Relaxed structures: P-3m1 BaMg2Sb2(0001) on P-3m1 HfSe2(0001)

4 cells of BaMg2Sb2(0001) on 7 of HfSe2(0001), with [2-1-10] along [5-4-10]; the film is strained by +4.0% and +4.0% in the plane and −2.5% along its normal. The learned potential PET-MAD placed the film on the substrate, for up to three pairs of terminations. DFT then relaxed up to 6 Å on each side of the interface, with the rest of the substrate held and the rest of the film rigid, and the same atoms of each slab alone.

The interface (12 Ba, 28 Hf, 24 Mg, 24 Sb and 56 Se atoms), relaxed in r2SCAN+rVV10:
144
Lattice="-1.8774 9.7552 0 -7.5095 -6.5034 0 0 0 60.48" pbc="T T F"
Se -7.512 -2.169 7.311
Se -3.757 -2.169 7.311
Se -5.635 1.083 7.311
Se -1.88 1.083 7.311
Se -7.512 4.334 7.311
Se -3.757 4.334 7.311
Se -1.88 7.586 7.311
Hf -5.636 -3.258 8.865
Hf -7.514 -0.006 8.865
Hf -3.759 -0.006 8.865
Hf -5.636 3.245 8.865
Hf -1.882 3.245 8.865
Hf -3.759 6.497 8.865
Hf -1.882 9.749 8.865
Se -7.511 -4.334 10.416
Se -5.634 -1.082 10.416
Se -1.879 -1.082 10.416
Se -7.511 2.17 10.416
Se -3.756 2.17 10.416
Se -5.634 5.422 10.416
Se -1.879 5.422 10.416
Se -7.51 -2.168 13.522
Se -3.755 -2.168 13.522
Se -5.632 1.084 13.522
Se -1.877 1.084 13.522
Se -7.51 4.336 13.522
Se -3.755 4.336 13.522
Se -1.877 7.587 13.522
Hf -5.632 -3.252 15.077
Hf -7.51 0 15.077
Hf -3.755 0 15.077
Hf 0 0 15.077
Hf -5.632 3.252 15.077
Hf -1.877 3.252 15.077
Hf -3.755 6.503 15.077
Se -7.51 -4.336 16.632
Se -5.632 -1.084 16.632
Se -1.877 -1.084 16.632
Se -7.51 2.168 16.632
Se -3.755 2.168 16.632
Se -5.632 5.42 16.632
Se -1.877 5.42 16.632
Se -7.51 -2.168 19.712
Se -3.755 -2.168 19.712
Se -5.632 1.084 19.712
Se -1.877 1.084 19.712
Se -7.51 4.336 19.712
Se -3.755 4.336 19.712
Se -1.877 7.587 19.712
Hf -5.632 -3.252 21.267
Hf -7.51 0 21.267
Hf -3.755 0 21.267
Hf 0 0 21.267
Hf -5.632 3.252 21.267
Hf -1.877 3.252 21.267
Hf -3.755 6.503 21.267
Se -7.51 -4.336 22.822
Se -5.632 -1.084 22.822
Se -1.877 -1.084 22.822
Se -7.51 2.168 22.822
Se -3.755 2.168 22.822
Se -5.632 5.42 22.822
Se -1.877 5.42 22.822
Se -7.468 -2.163 25.879
Se -3.761 -2.145 25.927
Se -5.594 1.09 25.927
Se -1.874 1.059 25.924
Se -7.498 4.337 25.908
Se -3.757 4.309 25.879
Se -1.885 7.613 25.881
Hf -7.53 0.01 27.419
Hf -1.84 3.268 27.418
Hf -3.74 6.465 27.421
Hf -5.626 -3.264 27.456
Hf -3.739 -0.003 27.497
Hf -9.366 3.248 27.458
Hf -5.627 3.257 27.459
Se -7.497 -4.335 29.03
Se -7.5 2.158 29.033
Se -5.616 5.411 29.033
Se -1.864 5.412 28.963
Se -5.652 -1.074 29.055
Se -1.859 -1.126 29.055
Se -3.71 2.185 29.055
Mg -6.455 -0.583 31.739
Mg -2.822 2.656 31.739
Mg -3.711 7.649 31.741
Mg -7.454 4.324 31.811
Sb -1.825 5.409 32.4
Sb -4.612 -2.734 32.513
Sb -0.889 0.564 32.508
Sb -5.607 2.137 32.508
Ba -7.455 -3.245 34.583
Ba -3.7 -0.007 34.605
Ba -8.407 1.612 34.585
Ba -4.626 4.861 34.583
Sb -6.516 -0.551 36.722
Sb -2.762 2.701 36.722
Sb -7.455 4.326 36.722
Sb -3.7 7.578 36.722
Mg -4.638 -2.72 37.558
Mg -0.883 0.532 37.558
Mg -5.577 2.158 37.558
Mg -1.822 5.409 37.558
Mg -6.515 -0.552 39.594
Mg -2.76 2.7 39.594
Mg -7.453 4.326 39.594
Mg -3.699 7.578 39.594
Sb -4.64 -2.719 40.43
Sb -0.885 0.532 40.43
Sb -5.579 2.158 40.43
Sb -1.824 5.41 40.43
Ba -7.455 -3.262 42.55
Ba -3.7 -0.01 42.55
Ba -8.394 1.615 42.55
Ba -4.639 4.867 42.55
Sb -6.516 -0.551 44.667
Sb -2.762 2.701 44.667
Sb -7.455 4.326 44.667
Sb -3.7 7.578 44.667
Mg -4.638 -2.72 45.502
Mg -0.883 0.532 45.502
Mg -5.577 2.158 45.502
Mg -1.822 5.409 45.502
Mg -6.515 -0.552 47.539
Mg -2.76 2.7 47.539
Mg -7.453 4.326 47.539
Mg -3.699 7.578 47.539
Sb -4.64 -2.719 48.375
Sb -0.885 0.532 48.375
Sb -5.579 2.158 48.375
Sb -1.824 5.41 48.375
Ba -7.452 -3.26 50.477
Ba -3.698 -0.008 50.477
Ba -8.391 1.618 50.477
Ba -4.636 4.87 50.477
Sb -6.517 -0.553 52.712
Sb -2.762 2.699 52.712
Sb -7.456 4.325 52.712
Sb -3.701 7.576 52.712
Mg -4.642 -2.717 53.154
Mg -0.887 0.534 53.154
Mg -5.581 2.16 53.154
Mg -1.826 5.412 53.154

The strained slab of P-3m1 BaMg2Sb2(0001) alone (12 Ba, 24 Mg and 24 Sb atoms), relaxed in r2SCAN+rVV10:
60
Lattice="-1.8774 9.7552 0 -7.5095 -6.5034 0 0 0 34.56" pbc="T T F"
Mg -6.517 -0.552 6.677
Mg -2.762 2.702 6.677
Mg -7.455 4.328 6.677
Mg -3.7 7.578 6.676
Sb -4.638 -2.719 7.119
Sb -0.883 0.531 7.12
Sb -5.579 2.156 7.124
Sb -1.823 5.408 7.12
Ba -7.452 -3.262 9.353
Ba -3.696 -0.011 9.353
Ba -8.388 1.617 9.35
Ba -4.635 4.868 9.353
Sb -6.508 -0.549 11.452
Sb -2.754 2.702 11.452
Sb -7.447 4.328 11.452
Sb -3.692 7.58 11.452
Mg -4.63 -2.718 12.287
Mg -0.875 0.534 12.287
Mg -5.569 2.159 12.287
Mg -1.814 5.411 12.287
Mg -6.507 -0.55 14.324
Mg -2.752 2.702 14.324
Mg -7.445 4.327 14.324
Mg -3.691 7.579 14.324
Sb -4.632 -2.717 15.16
Sb -0.877 0.534 15.16
Sb -5.571 2.16 15.16
Sb -1.816 5.412 15.16
Ba -7.447 -3.26 17.28
Ba -3.692 -0.009 17.28
Ba -8.386 1.617 17.28
Ba -4.631 4.869 17.28
Sb -6.508 -0.549 19.397
Sb -2.754 2.702 19.397
Sb -7.447 4.328 19.397
Sb -3.692 7.58 19.397
Mg -4.63 -2.718 20.232
Mg -0.875 0.534 20.232
Mg -5.569 2.159 20.232
Mg -1.814 5.411 20.232
Mg -6.507 -0.55 22.269
Mg -2.752 2.702 22.269
Mg -7.445 4.327 22.269
Mg -3.691 7.579 22.269
Sb -4.632 -2.717 23.105
Sb -0.877 0.534 23.105
Sb -5.571 2.16 23.105
Sb -1.816 5.412 23.105
Ba -7.444 -3.258 25.207
Ba -3.69 -0.006 25.207
Ba -8.383 1.619 25.207
Ba -4.628 4.871 25.207
Sb -6.509 -0.551 27.442
Sb -2.754 2.7 27.442
Sb -7.448 4.326 27.442
Sb -3.693 7.578 27.442
Mg -4.634 -2.716 27.884
Mg -0.879 0.536 27.884
Mg -5.573 2.162 27.884
Mg -1.818 5.414 27.884
